Relaxed structures from a DFT study of C on As's site next to C on As's site in InGaAs2 (P-4m2); In and Ga in alternate (001) planes (the real alloy is mostly random)

They can include metastable forms, forms that only their symmetry keeps from distorting, and reference structures, such as a clean host or a free molecule. Many lattices were held, and may come from another functional. Learned potentials proposed many of the starting structures, and made any amorphous part.

A supercell with the defect (106 As, 2 C, 54 Ga and 54 In atoms, charge +2), relaxed in r2SCAN:
216
Lattice="12.459 -12.459 0 12.459 12.459 0 0 0 17.7673" pbc="T T T"
In 4.19 -4.152 0.018
In 12.456 -4.186 0.015
In 8.304 -4.146 0.003
In 16.633 -4.134 0.001
In 4.231 4.176 0.026
In 8.326 4.169 0.001
In 12.455 4.175 0.003
In 16.611 4.154 0
In 20.725 4.174 0.002
In 8.313 8.313 0
In 12.437 8.373 0.039
In 12.43 -8.337 0.069
As 4.271 2.053 1.549
C 13.091 -10.403 1.573
As 8.293 -6.218 1.609
As 16.626 -6.206 1.614
As 8.29 -2.064 1.595
As 12.455 -2.092 1.605
As 16.619 -2.064 1.607
As 20.777 -2.064 1.595
As 4.12 -2.05 1.579
As 8.33 2.077 1.586
As 12.452 2.08 1.593
As 16.575 2.076 1.599
As 20.64 2.077 1.563
As 8.316 6.241 1.607
As 16.605 6.227 1.61
As 12.468 6.261 1.605
As 12.501 10.517 1.572
As 12.461 -6.266 1.655
C 11.852 -10.302 1.759
Ga 6.219 -2.058 2.937
Ga 22.855 -2.033 2.924
Ga 2.255 2.099 2.885
Ga 22.642 2.117 2.919
Ga 10.352 -6.224 2.978
Ga 14.563 -6.229 2.981
Ga 10.374 -2.067 2.953
Ga 14.536 -2.074 2.957
Ga 18.694 -2.066 2.956
Ga 6.301 2.063 2.966
Ga 10.394 2.071 2.954
Ga 14.514 2.066 2.959
Ga 18.617 2.066 2.97
Ga 6.247 6.237 2.965
Ga 10.392 6.241 2.959
Ga 14.534 6.224 2.97
Ga 18.676 6.225 2.965
Ga 14.533 10.342 2.962
As 2.082 0.023 4.244
As 10.353 -8.306 4.304
As 14.54 -8.327 4.284
As 6.211 -4.142 4.294
As 10.371 -4.141 4.311
As 14.54 -4.148 4.317
As 18.705 -4.143 4.311
As 6.238 -0.004 4.314
As 10.382 0.001 4.314
As 14.53 -0.005 4.319
As 18.677 -0.002 4.322
As 22.836 0.047 4.268
As 14.527 4.144 4.313
As 18.674 4.148 4.315
As 6.239 4.152 4.303
As 10.381 4.155 4.303
As 10.407 8.34 4.284
As 14.536 8.29 4.334
In 12.47 -12.419 5.867
In 12.451 -8.314 5.889
In 8.286 -4.141 5.908
In 12.454 -4.14 5.914
In 16.627 -4.138 5.917
In 4.14 0.018 5.89
In 8.312 -0.002 5.927
In 12.455 -0.002 5.927
In 16.603 -0.004 5.934
In 20.77 0.015 5.904
In 12.45 4.148 5.918
In 16.6 4.147 5.926
In 20.743 4.149 5.93
In 4.163 4.158 5.904
In 8.311 4.159 5.918
In 8.333 8.325 5.904
In 12.453 8.303 5.925
In 16.619 8.296 5.928
As 12.457 -10.373 7.511
As 8.303 -6.222 7.52
As 12.458 -6.232 7.504
As 16.619 -6.222 7.518
As 4.156 -2.063 7.504
As 8.305 -2.077 7.532
As 12.457 -2.077 7.536
As 16.615 -2.077 7.541
As 20.775 -2.061 7.519
As 4.161 2.084 7.513
As 8.306 2.08 7.527
As 12.457 2.076 7.531
As 16.615 2.074 7.537
As 20.768 2.074 7.533
As 8.313 6.244 7.517
As 12.452 6.225 7.529
As 16.617 6.222 7.536
As 12.458 10.415 7.485
Ga 14.539 -10.362 8.844
Ga 14.532 10.37 8.831
Ga 10.389 -10.388 8.876
Ga 10.385 -6.225 8.869
Ga 14.536 -6.218 8.86
Ga 18.697 -6.215 8.878
Ga 6.225 -2.073 8.874
Ga 10.381 -2.085 8.889
Ga 14.535 -2.082 8.887
Ga 18.699 -2.076 8.885
Ga 6.232 2.074 8.877
Ga 10.38 2.069 8.883
Ga 14.534 2.066 8.882
Ga 18.693 2.065 8.889
Ga 10.379 6.217 8.883
Ga 14.532 6.209 8.873
Ga 18.696 6.211 8.887
Ga 10.396 10.395 8.861
As 10.374 -8.308 10.227
As 14.537 -8.3 10.216
As 6.252 -4.158 10.229
As 10.38 -4.161 10.246
As 14.535 -4.159 10.241
As 2.077 0.001 10.17
As 6.233 0 10.243
As 10.377 -0.006 10.24
As 14.537 -0.007 10.24
As 18.703 -0.006 10.249
As 22.849 0 10.242
As 10.372 4.143 10.243
As 14.536 4.14 10.239
As 6.248 4.156 10.23
As 10.376 8.316 10.217
As 14.532 8.306 10.206
As 18.706 -4.145 10.254
As 18.706 4.137 10.251
In 12.458 -8.271 11.809
In 16.618 -8.266 11.809
In 16.614 -4.144 11.847
In 0.044 0 11.794
In 4.116 0.002 11.789
In 12.457 -0.004 11.841
In 16.617 -0.009 11.842
In 12.454 4.13 11.838
In 16.617 4.127 11.838
In 12.454 8.273 11.804
In 16.618 8.264 11.792
In 8.322 -8.321 11.865
In 8.311 -4.16 11.868
In 12.459 -4.144 11.85
In 20.79 -4.121 11.865
In 8.309 -0.001 11.854
In 20.778 0.002 11.859
In 8.306 4.153 11.864
As 12.447 -10.388 13.432
As 4.182 -2.078 13.415
As 4.165 2.073 13.431
As 12.46 6.218 13.439
As 16.612 6.217 13.436
As 12.456 10.39 13.434
As 8.324 -6.246 13.473
As 12.46 -6.231 13.464
As 16.606 -6.229 13.465
As 8.291 -2.073 13.471
As 12.456 -2.073 13.462
As 16.628 -2.075 13.464
As 20.822 -2.047 13.497
As 8.285 2.068 13.471
As 12.451 2.063 13.459
As 16.625 2.06 13.459
As 20.805 2.064 13.486
As 8.317 6.246 13.45
Ga 14.554 9.881 14.5
Ga 14.534 -9.957 14.554
Ga 10.398 -6.24 14.836
Ga 14.527 -6.168 14.817
Ga 18.701 -6.214 14.797
Ga 6.227 -2.083 14.841
Ga 10.377 -2.078 14.817
Ga 14.539 -2.066 14.807
Ga 18.714 -2.068 14.812
Ga 14.537 2.044 14.803
Ga 6.222 2.072 14.843
Ga 10.373 2.064 14.815
Ga 18.706 2.06 14.811
Ga 14.535 6.137 14.783
Ga 10.392 6.226 14.802
Ga 18.687 6.216 14.792
Ga 22.865 2.035 14.864
Ga 10.429 10.414 14.895
As 6.253 4.17 16.147
As 18.676 4.151 16.145
As 10.384 -8.348 16.204
As 6.233 -4.17 16.154
As 10.386 -4.163 16.173
As 14.538 -4.128 16.184
As 18.701 -4.148 16.157
As 5.996 -0.005 16.189
As 10.308 -0.007 16.178
As 14.539 -0.011 16.177
As 18.774 -0.003 16.177
As 14.533 4.109 16.166
As 10.389 4.154 16.154
As 14.537 8.19 16.203
As 10.398 8.304 16.17
As 14.541 -8.251 16.251
As 23.154 0.032 16.287
In 0.686 0.047 17.636
In 3.758 0.015 17.715
In 8.171 0.003 17.75
In 12.424 -0.01 17.762
In 16.654 0.001 17.758
In 20.91 -0.004 17.75

A supercell with the defect (107 As, 1 C, 54 Ga and 54 In atoms, charge -1), relaxed in r2SCAN:
216
Lattice="12.459 -12.459 0 12.459 12.459 0 0 0 17.7673" pbc="T T T"
In 8.307 -4.163 0.009
In 12.459 -4.209 0.006
In 16.611 -4.163 0.009
In 4.152 -4.138 0.009
In 20.766 -4.139 0.009
In 4.133 0.03 -0.002
In 8.296 0.004 0.004
In 12.459 -0.013 0.006
In 16.622 0.004 0.004
In 20.785 0.03 -0.002
In 8.296 4.153 0.004
In 12.459 4.171 0.007
In 16.622 4.153 0.004
In 12.459 8.367 0.008
In 12.459 -12.163 0.246
In 12.459 -8.599 0.247
C 12.459 -10.38 1.632
As 12.459 -6.302 1.589
As 8.32 -6.242 1.606
As 16.599 -6.242 1.606
As 4.138 -2.059 1.607
As 8.301 -2.077 1.608
As 12.459 -2.107 1.601
As 16.617 -2.077 1.608
As 20.779 -2.06 1.607
As 4.017 2.078 1.629
As 8.262 2.079 1.613
As 12.459 2.079 1.607
As 16.656 2.079 1.613
As 20.9 2.078 1.628
As 8.301 6.234 1.608
As 16.616 6.234 1.608
As 12.459 6.263 1.602
As 12.459 10.46 1.591
Ga 10.756 -10.385 2.74
Ga 14.161 -10.385 2.74
Ga 6.14 2.074 2.943
Ga 18.777 2.074 2.943
Ga 10.407 -6.251 2.966
Ga 14.511 -6.251 2.966
Ga 6.244 -6.232 2.952
Ga 18.674 -6.232 2.952
Ga 6.215 -2.079 2.952
Ga 10.381 -2.088 2.958
Ga 14.537 -2.088 2.958
Ga 18.703 -2.079 2.952
Ga 10.363 2.074 2.955
Ga 14.555 2.074 2.955
Ga 10.381 6.235 2.958
Ga 14.537 6.235 2.958
Ga 10.407 10.397 2.968
Ga 14.511 10.398 2.967
As 10.429 -8.365 4.244
As 14.489 -8.365 4.244
As 2.028 0.055 4.243
As 22.89 0.054 4.243
As 6.229 -4.155 4.31
As 10.384 -4.162 4.311
As 14.534 -4.162 4.311
As 18.689 -4.155 4.31
As 6.209 0.001 4.305
As 10.377 -0.004 4.31
As 14.541 -0.004 4.31
As 18.708 0.001 4.305
As 6.21 4.149 4.306
As 18.708 4.148 4.305
As 10.377 4.153 4.31
As 14.541 4.153 4.31
As 10.384 8.309 4.312
As 14.534 8.309 4.312
In 8.357 -8.33 5.87
In 12.459 -8.288 5.9
In 16.561 -8.33 5.87
In 8.307 -4.157 5.917
In 12.459 -4.153 5.92
In 16.611 -4.157 5.917
In 4.152 -4.145 5.918
In 20.766 -4.145 5.918
In 4.1 0.028 5.869
In 8.289 0.004 5.909
In 12.459 0.002 5.914
In 16.629 0.004 5.909
In 20.818 0.028 5.869
In 8.29 4.154 5.91
In 12.459 4.155 5.915
In 16.628 4.154 5.909
In 12.459 8.309 5.921
In 12.459 12.445 5.902
As 12.459 -10.381 7.509
As 8.32 -6.251 7.505
As 16.598 -6.251 7.506
As 12.459 -6.228 7.532
As 8.3 -2.074 7.523
As 12.459 -2.073 7.53
As 16.618 -2.074 7.524
As 4.139 -2.05 7.505
As 20.778 -2.05 7.505
As 4.139 2.079 7.516
As 8.299 2.079 7.525
As 12.459 2.079 7.527
As 16.619 2.079 7.524
As 20.779 2.079 7.516
As 8.3 6.232 7.524
As 12.459 6.231 7.531
As 16.618 6.232 7.524
As 12.459 10.384 7.534
Ga 10.395 -10.385 8.874
Ga 14.523 -10.385 8.874
Ga 6.241 -6.238 8.873
Ga 10.383 -6.237 8.88
Ga 14.536 -6.237 8.88
Ga 18.677 -6.238 8.873
Ga 2.077 -2.075 8.881
Ga 6.218 -2.073 8.873
Ga 10.379 -2.081 8.882
Ga 14.539 -2.081 8.882
Ga 18.7 -2.073 8.873
Ga 6.216 2.074 8.874
Ga 10.378 2.074 8.88
Ga 14.539 2.074 8.88
Ga 18.701 2.074 8.874
Ga 10.379 6.228 8.883
Ga 14.539 6.228 8.883
Ga 10.382 10.384 8.881
As 10.387 -8.312 10.239
As 14.531 -8.312 10.239
As 6.23 -4.155 10.237
As 10.38 -4.159 10.239
As 14.538 -4.159 10.239
As 18.688 -4.155 10.237
As 2.072 0.001 10.238
As 6.219 0 10.238
As 10.38 -0.002 10.237
As 14.538 -0.002 10.237
As 18.699 0 10.237
As 22.845 0.001 10.238
As 6.219 4.149 10.238
As 18.699 4.149 10.238
As 10.38 4.151 10.237
As 14.538 4.151 10.237
As 10.38 8.308 10.24
As 14.538 8.308 10.24
In 8.3 0 11.844
In 12.459 0 11.846
In 16.618 0 11.844
In 8.3 4.158 11.845
In 12.459 4.158 11.846
In 16.618 4.158 11.844
In 12.459 -12.444 11.857
In 8.315 -8.309 11.856
In 12.459 -8.317 11.857
In 16.603 -8.309 11.856
In 8.309 -4.165 11.86
In 12.459 -4.161 11.851
In 16.609 -4.165 11.86
In 4.151 -4.136 11.86
In 20.768 -4.136 11.86
In 4.144 0.008 11.856
In 20.774 0.008 11.856
In 12.459 8.32 11.852
As 12.459 -10.38 13.473
As 8.329 -6.243 13.478
As 12.459 -6.238 13.462
As 16.588 -6.243 13.478
As 4.13 -2.059 13.478
As 8.3 -2.077 13.456
As 12.459 -2.077 13.455
As 16.617 -2.077 13.456
As 20.788 -2.059 13.478
As 4.141 2.079 13.468
As 8.303 2.079 13.454
As 12.459 2.079 13.455
As 16.614 2.079 13.454
As 20.777 2.079 13.468
As 8.3 6.235 13.456
As 12.459 6.236 13.455
As 16.618 6.235 13.456
As 12.459 10.395 13.463
Ga 6.239 -6.235 14.813
Ga 18.679 -6.235 14.813
Ga 6.221 -2.076 14.813
Ga 10.38 -2.087 14.811
Ga 14.538 -2.087 14.811
Ga 18.697 -2.076 14.812
Ga 6.224 2.074 14.808
Ga 10.381 2.074 14.81
Ga 14.537 2.074 14.81
Ga 18.694 2.074 14.808
Ga 10.38 6.235 14.812
Ga 14.538 6.235 14.812
Ga 10.387 -10.384 14.85
Ga 14.531 -10.384 14.85
Ga 10.411 -6.271 14.855
Ga 14.507 -6.271 14.855
Ga 2.049 -2.039 14.855
Ga 22.869 -2.039 14.855
As 10.459 -8.339 16.24
As 14.458 -8.339 16.24
As 6.229 -4.154 16.165
As 10.383 -4.164 16.167
As 14.535 -4.164 16.167
As 18.688 -4.154 16.165
As 2 0.032 16.24
As 6.219 0 16.166
As 10.378 -0.005 16.165
As 14.539 -0.005 16.165
As 18.699 0 16.166
As 22.917 0.032 16.24
As 6.219 4.149 16.165
As 18.699 4.15 16.165
As 10.379 4.155 16.165
As 14.539 4.155 16.165
As 10.384 8.315 16.167
As 14.534 8.315 16.167
In 4.132 4.126 17.765
In 20.786 4.127 17.765
